Relaxed surfaces of Th2Au2In (P4/mbm)

Miller indices refer to the conventional cell with roughly a = 8.1 Å, c = 3.9 Å. A slab's termination, or an adsorbate's site, needn't be the most stable one. Unless it was free, the lattice is the bulk crystal's, which may come from another functional.

A (001) slab with Au12Th4 beyond the crystal's formula (Au16In2Th8), relaxed in r2SCAN:
26
Lattice="8.0429 0 0 0 8.0429 0 0 0 23.5631" pbc="T T F"
Au 5.051 1.029 7.863
Au 1.029 2.992 7.863
Au 7.014 5.051 7.863
Au 2.992 7.014 7.863
Au 0 0 8.66
Au 4.021 4.021 8.66
Th 2.635 1.387 9.756
Th 6.656 2.635 9.756
Th 1.387 5.408 9.756
Th 5.408 6.656 9.756
In 0 0 11.782
Au 5.048 1.026 11.782
Au 1.026 2.995 11.782
In 4.021 4.021 11.782
Au 7.017 5.048 11.782
Au 2.995 7.017 11.782
Th 2.635 1.387 13.807
Th 6.656 2.635 13.807
Th 1.387 5.408 13.807
Th 5.408 6.656 13.807
Au 0 0 14.903
Au 4.021 4.021 14.903
Au 5.051 1.029 15.7
Au 1.029 2.992 15.7
Au 7.014 5.051 15.7
Au 2.992 7.014 15.7

A (001) slab with Th4 beyond the crystal's formula (Au12In6Th16), relaxed in r2SCAN:
34
Lattice="8.0429 0 0 0 8.0429 0 0 0 27.5346" pbc="T T F"
Th 2.632 1.39 7.904
Th 6.653 2.632 7.904
Th 1.39 5.411 7.904
Th 5.411 6.653 7.904
In 0 0 9.629
In 4.021 4.021 9.629
Au 5.039 1.017 9.719
Au 1.017 3.004 9.719
Au 7.026 5.039 9.719
Au 3.004 7.026 9.719
Th 2.599 1.422 11.782
Th 6.621 2.599 11.782
Th 1.422 5.444 11.782
Th 5.444 6.621 11.782
In 0 0 13.767
Au 5.029 1.008 13.767
Au 1.008 3.014 13.767
In 4.021 4.021 13.767
Au 7.035 5.029 13.767
Au 3.014 7.035 13.767
Th 2.599 1.422 15.753
Th 6.621 2.599 15.753
Th 1.422 5.444 15.753
Th 5.444 6.621 15.753
Au 5.039 1.017 17.815
Au 1.017 3.004 17.815
Au 7.026 5.039 17.815
Au 3.004 7.026 17.815
In 0 0 17.906
In 4.021 4.021 17.906
Th 2.632 1.39 19.631
Th 6.653 2.632 19.631
Th 1.39 5.411 19.631
Th 5.411 6.653 19.631

A (001) slab with Au18Th4 beyond the crystal's formula (Au30In6Th16), relaxed in r2SCAN:
52
Lattice="8.0429 0 0 0 16.0859 0 0 0 23.5631" pbc="T T F"
Au 5.002 1.114 7.895
Au 1.135 3.083 7.895
Au 6.908 4.96 7.895
Au 3.041 6.929 7.895
Au 5.038 9.069 7.853
Au 1.028 11.036 7.855
Au 7.014 13.093 7.855
Au 3.005 15.06 7.853
In 4.021 4.021 8.029
Au 8.014 0.005 8.654
Au 0.029 8.038 8.654
Au 4.021 12.064 8.653
Th 2.64 9.442 9.745
Th 5.403 14.686 9.745
Th 2.611 1.356 9.769
Th 6.681 2.609 9.772
Th 1.362 5.434 9.772
Th 5.432 6.687 9.769
Th 6.661 10.673 9.752
Th 1.382 13.456 9.752
Au 5.048 1 11.782
Au 1.038 2.996 11.782
In 4.021 4.021 11.782
Au 7.005 5.047 11.782
Au 2.995 7.043 11.782
In 0.026 8.088 11.782
Au 5.045 9.099 11.782
Au 1.026 11.042 11.782
In 4.021 12.064 11.782
Au 7.017 13.086 11.782
Au 2.998 15.029 11.782
In 8.017 16.041 11.782
Th 2.611 1.356 13.794
Th 6.681 2.609 13.792
Th 1.362 5.434 13.792
Th 5.432 6.687 13.794
Th 2.64 9.442 13.818
Th 6.661 10.673 13.811
Th 1.382 13.456 13.811
Th 5.403 14.686 13.818
Au 8.014 0.005 14.909
Au 0.029 8.038 14.909
Au 4.021 12.064 14.91
In 4.021 4.021 15.534
Au 5.002 1.114 15.668
Au 1.135 3.083 15.668
Au 6.908 4.96 15.668
Au 3.041 6.929 15.668
Au 5.038 9.069 15.71
Au 1.028 11.036 15.708
Au 7.014 13.093 15.708
Au 3.005 15.06 15.71

A (001) slab with Au12 beyond the crystal's formula (Au28In8Th16), relaxed in r2SCAN:
52
Lattice="8.0429 0 0 0 16.0859 0 0 0 23.5631" pbc="T T F"
Au 1.016 11.016 7.849
Au 5.103 1.089 7.917
Au 1.098 2.948 7.914
Au 6.921 4.949 7.864
Au 3.069 6.917 7.887
Au 5.014 9.101 7.852
Au 7.065 13.156 7.894
Au 2.885 15.181 7.868
In 7.994 0.053 8.048
In 3.973 3.979 8.031
Au 0.028 8.054 8.628
Au 4.054 12.038 8.639
Th 1.426 13.417 9.736
Th 5.361 14.662 9.737
Th 2.65 1.38 9.811
Th 6.658 2.668 9.8
Th 1.351 5.45 9.754
Th 5.452 6.697 9.751
Th 2.632 9.431 9.761
Th 6.672 10.656 9.767
In 8.009 16.044 11.601
Au 5.053 1.008 11.806
Au 1.033 2.99 11.79
In 4.021 4.021 11.782
Au 7.01 5.052 11.773
Au 2.99 7.035 11.757
Au 5.048 9.093 11.771
Au 1.025 11.037 11.782
In 4.021 12.064 11.782
Au 7.018 13.092 11.782
Au 2.994 15.036 11.792
In 0.034 8.085 11.962
Th 2.591 1.346 13.812
Th 6.692 2.593 13.809
Th 1.385 5.375 13.763
Th 5.393 6.663 13.752
Th 2.682 9.466 13.826
Th 6.617 10.712 13.827
Th 1.371 13.473 13.796
Th 5.411 14.698 13.803
Au 3.989 12.091 14.924
Au 8.015 16.074 14.935
In 4.07 4.064 15.532
In 0.049 7.99 15.515
Au 6.945 5.095 15.649
Au 2.939 6.954 15.646
Au 4.973 1.126 15.676
Au 1.122 3.094 15.699
Au 5.158 8.947 15.695
Au 0.978 10.973 15.669
Au 7.027 13.113 15.714
Au 3.029 15.028 15.711

A (001) slab with Au10In2 beyond the crystal's formula (Au26In10Th16), relaxed in r2SCAN:
52
Lattice="8.0429 0 0 0 16.0859 0 0 0 23.5631" pbc="T T F"
Au 5.091 1.078 7.918
Au 1.084 2.948 7.925
Au 6.899 4.924 7.861
Au 3.105 6.895 7.866
Au 4.938 9.191 7.866
Au 1.144 11.161 7.861
Au 6.959 13.138 7.925
Au 2.952 15.007 7.918
In 3.972 3.975 8.013
In 4.071 12.111 8.013
In 0 0 8.071
Au 0 8.043 8.61
Th 1.35 5.444 9.733
Th 5.447 6.688 9.738
Th 2.596 9.398 9.738
Th 6.693 10.642 9.733
Th 2.659 1.378 9.795
Th 6.653 2.654 9.801
Th 1.39 13.432 9.801
Th 5.384 14.708 9.795
In 0 0 11.611
Au 2.996 7.01 11.734
Au 5.047 9.076 11.734
Au 5.047 1.033 11.829
Au 1.031 2.991 11.793
In 4.021 4.021 11.782
Au 7.012 5.052 11.77
Au 1.031 11.034 11.77
In 4.021 12.064 11.782
Au 7.012 13.095 11.793
Au 2.996 15.053 11.829
In 0 8.043 11.952
Th 2.596 1.355 13.826
Th 6.693 2.599 13.83
Th 1.39 5.389 13.762
Th 5.384 6.665 13.769
Th 2.659 9.421 13.769
Th 6.653 10.697 13.762
Th 1.35 13.487 13.83
Th 5.447 14.731 13.826
Au 0 0 14.953
In 0 8.043 15.492
In 4.071 4.068 15.55
Au 6.959 5.095 15.638
Au 2.952 6.965 15.645
Au 5.091 9.121 15.645
Au 1.084 10.991 15.638
In 3.972 12.017 15.55
Au 4.938 1.148 15.697
Au 1.144 3.119 15.702
Au 6.899 12.967 15.702
Au 3.105 14.937 15.697

A (001) slab with Au4In2 beyond the crystal's formula (Au12In6Th8), relaxed in r2SCAN:
26
Lattice="8.0429 0 0 0 8.0429 0 0 0 23.5631" pbc="T T F"
Au 5.09 1.068 7.898
Au 1.068 2.953 7.898
Au 6.975 5.09 7.898
Au 2.953 6.975 7.898
In 0 0 8.03
In 4.021 4.021 8.03
Th 2.647 1.375 9.77
Th 6.668 2.647 9.77
Th 1.375 5.396 9.77
Th 5.396 6.668 9.77
In 0 0 11.782
Au 5.055 1.034 11.782
Au 1.034 2.988 11.782
In 4.021 4.021 11.782
Au 7.009 5.055 11.782
Au 2.988 7.009 11.782
Th 2.647 1.375 13.793
Th 6.668 2.647 13.793
Th 1.375 5.396 13.793
Th 5.396 6.668 13.793
In 0 0 15.533
In 4.021 4.021 15.533
Au 5.09 1.068 15.665
Au 1.068 2.953 15.665
Au 6.975 5.09 15.665
Au 2.953 6.975 15.665

A (001) slab with Au6In4 beyond the crystal's formula (Au30In16Th24), relaxed in r2SCAN:
70
Lattice="8.0429 0 0 0 16.0859 0 0 0 27.5346" pbc="T T F"
Au 5.095 1.06 7.915
Au 1.037 2.942 7.922
Au 6.964 5.108 7.947
Au 2.96 6.949 7.908
Au 5.096 9.059 7.921
Au 3.002 15.026 7.926
Au 6.992 13.117 7.975
In 4.033 4.006 8.075
In 0.028 16.078 8.073
In 8.006 8 8.152
In 4.049 12.086 8.166
Th 2.582 9.463 9.658
Th 2.654 1.381 9.784
Th 6.662 2.626 9.799
Th 1.374 5.374 9.789
Th 5.349 6.655 9.806
Th 6.677 10.671 9.778
Th 1.415 13.453 9.791
Th 5.439 14.728 9.808
Au 2.964 7.061 11.742
In 8.039 8.04 11.71
Au 5.009 9.098 11.731
Au 1.027 11.045 11.69
In 4.033 12.063 11.711
Au 5.051 1.012 11.79
Au 1.03 2.981 11.798
In 4.02 4.006 11.778
Au 7.008 5.033 11.794
Au 7.039 13.093 11.784
Au 3.013 15.05 11.78
In 0.018 16.081 11.777
Th 1.41 5.444 13.749
Th 2.596 9.479 13.725
Th 6.627 10.659 13.749
Th 2.635 1.377 13.782
Th 6.633 2.598 13.786
Th 5.408 6.665 13.752
Th 1.416 13.469 13.785
Th 5.447 14.649 13.809
Au 1.035 3.01 15.741
Au 7.013 5.062 15.737
Au 2.992 7.031 15.745
In 0.003 0.003 15.824
Au 5.079 0.982 15.792
In 4.023 4.037 15.756
In 8.025 8.047 15.757
Au 5.03 9.079 15.755
Au 1.003 11.036 15.75
In 4.01 12.066 15.824
Au 7.016 13.084 15.845
Au 3.034 15.031 15.804
Th 2.694 1.388 17.729
Th 6.669 2.669 17.745
Th 1.38 5.416 17.735
Th 2.604 9.401 17.727
Th 6.628 10.676 17.744
Th 5.389 6.662 17.751
Th 1.366 13.458 17.757
Th 5.461 14.666 17.877
In 0.037 0.043 19.382
In 3.994 12.043 19.368
In 4.009 4.037 19.46
In 8.015 8.051 19.462
Au 5.083 1.094 19.627
Au 1.079 2.935 19.587
Au 7.006 5.101 19.613
Au 2.948 6.983 19.62
Au 5.041 9.103 19.609
Au 1.05 11.012 19.56
Au 2.947 15.07 19.614

A (001) slab with Au2In4 beyond the crystal's formula (Au10In8Th8), relaxed in r2SCAN:
26
Lattice="8.0429 0 0 0 8.0429 0 0 0 23.5631" pbc="T T F"
In 5.058 1.037 7.481
Au 1.101 2.972 7.907
Au 6.993 5.123 7.907
Au 3.073 7.095 7.938
In 0.026 0.019 8.063
In 4.041 4.048 8.063
Th 2.635 1.395 9.797
Th 6.697 2.675 9.769
Th 1.393 5.414 9.766
Th 5.417 6.656 9.797
Au 5.057 1.036 11.732
In 0 0 11.782
Au 1.025 2.996 11.782
In 4.021 4.021 11.782
Au 7.018 5.047 11.782
Au 2.986 7.007 11.831
Th 2.626 1.387 13.766
Th 6.65 2.629 13.797
Th 1.346 5.368 13.794
Th 5.408 6.648 13.766
In 4.002 3.995 15.5
In 8.017 8.024 15.5
Au 4.969 0.948 15.625
Au 1.05 2.92 15.657
Au 6.942 5.071 15.657
In 2.985 7.006 16.082

A (001) slab with In6 beyond the crystal's formula (Au8In10Th8), relaxed in r2SCAN:
26
Lattice="8.0429 0 0 0 8.0429 0 0 0 23.5631" pbc="T T F"
In 5.038 1.039 7.494
In 7.026 5.061 7.494
Au 0.999 3.097 7.938
Au 3.023 7.118 7.938
In 0.021 0.015 8.139
In 4.001 4.037 8.139
Th 2.615 1.41 9.807
Th 6.688 2.641 9.782
Th 1.406 5.431 9.807
Th 5.377 6.662 9.782
Au 5.048 1.028 11.715
Au 7.016 5.049 11.715
In 0 0 11.782
Au 1.027 2.994 11.848
In 4.021 4.021 11.782
Au 2.995 7.015 11.848
Th 2.666 1.381 13.781
Th 6.637 2.612 13.756
Th 1.355 5.402 13.781
Th 5.428 6.633 13.756
In 4.042 4.006 15.424
In 8.022 8.028 15.424
Au 5.02 0.925 15.625
Au 7.044 4.946 15.625
In 1.017 2.982 16.069
In 3.005 7.004 16.069

A (001) slab with In9Th2 beyond the crystal's formula (Au6In12Th8), relaxed in r2SCAN:
26
Lattice="8.0429 0 0 0 8.0429 0 0 0 23.5631" pbc="T T F"
In 5.033 1.061 7.505
In 7.027 5.037 7.501
In 2.961 7.031 7.505
Au 0.977 3.045 7.945
In 8.04 0.026 8.169
In 3.996 4.025 8.169
Th 2.611 1.411 9.831
Th 6.65 2.634 9.782
Th 1.387 5.415 9.782
Th 5.396 6.668 9.78
Au 7.017 5.047 11.707
In 0 0 11.782
Au 5.052 1.03 11.782
In 4.021 4.021 11.782
Au 2.991 7.013 11.782
Au 1.026 2.996 11.856
Th 5.432 6.632 13.733
Th 2.647 1.375 13.783
Th 6.655 2.628 13.781
Th 1.393 5.409 13.781
In 4.047 4.018 15.394
In 0.003 8.017 15.394
Au 7.066 4.998 15.618
In 5.082 1.012 16.058
In 1.016 3.006 16.062
In 3.01 6.982 16.058
